Relaxed structures from a DFT study of the reaction RhCl(PF3)* → RhCl* + PF3* on Rh(111) precovered with 6.0 N per nm²

They can include metastable forms and reference structures, such as a clean host or a free molecule. Learned potentials proposed many of the starting structures, and made any amorphous part.

A slab (N6Rh64), relaxed in rev-vdW-DF2 with the first 32 atoms held:
70
Lattice="10.7803 0 0 -5.3901 9.336 0 0 0 25" pbc="T T F"
Rh 0 1.556 6
Rh 2.695 1.556 6
Rh 5.39 1.556 6
Rh 8.085 1.556 6
Rh -1.347 3.89 6
Rh 1.347 3.89 6
Rh 4.043 3.89 6
Rh 6.738 3.89 6
Rh -2.695 6.224 6
Rh 0 6.224 6
Rh 2.695 6.224 6
Rh 5.39 6.224 6
Rh -4.043 8.558 6
Rh -1.348 8.558 6
Rh 1.348 8.558 6
Rh 4.043 8.558 6
Rh 1.347 0.778 8.2
Rh 4.043 0.778 8.2
Rh 6.738 0.778 8.2
Rh 9.433 0.778 8.2
Rh 0 3.112 8.2
Rh 2.695 3.112 8.2
Rh 5.39 3.112 8.2
Rh 8.085 3.112 8.2
Rh -1.347 5.446 8.2
Rh 1.347 5.446 8.2
Rh 4.043 5.446 8.2
Rh 6.738 5.446 8.2
Rh -2.695 7.78 8.2
Rh 0 7.78 8.2
Rh 2.695 7.78 8.2
Rh 5.39 7.78 8.2
Rh 5.382 0.014 10.327
Rh 4.04 2.334 10.349
Rh -2.696 4.676 10.323
Rh -0.008 4.668 10.347
Rh 4.04 6.994 10.334
Rh 2.709 0.007 10.377
Rh 1.353 2.329 10.367
Rh 6.736 2.334 10.407
Rh 9.428 2.335 10.362
Rh 2.696 4.66 10.38
Rh 5.399 4.677 10.378
Rh -4.042 7.003 10.378
Rh -1.34 6.998 10.374
Rh 1.349 7.007 10.374
Rh -5.382 9.323 10.356
Rh 2.689 9.332 10.351
Rh 8.148 1.53 12.527
Rh -1.337 3.848 12.599
Rh 1.301 3.94 12.634
Rh 4.083 3.93 12.593
Rh 6.736 3.906 12.592
Rh 0.036 6.217 12.64
Rh -2.676 6.288 12.62
Rh 5.413 6.265 12.601
Rh -1.321 8.502 12.612
Rh -3.987 8.586 12.644
Rh 1.391 8.59 12.577
Rh 4.029 8.604 12.596
Rh -0.011 1.575 12.651
Rh 5.404 1.564 12.728
Rh 2.665 1.611 12.809
Rh 2.694 6.218 12.815
N -2.675 4.675 13.644
N 4.145 7.105 13.721
N 0.042 9.194 13.707
N 1.251 0.745 13.8
N 4.059 2.504 13.769
N 1.259 5.403 13.832
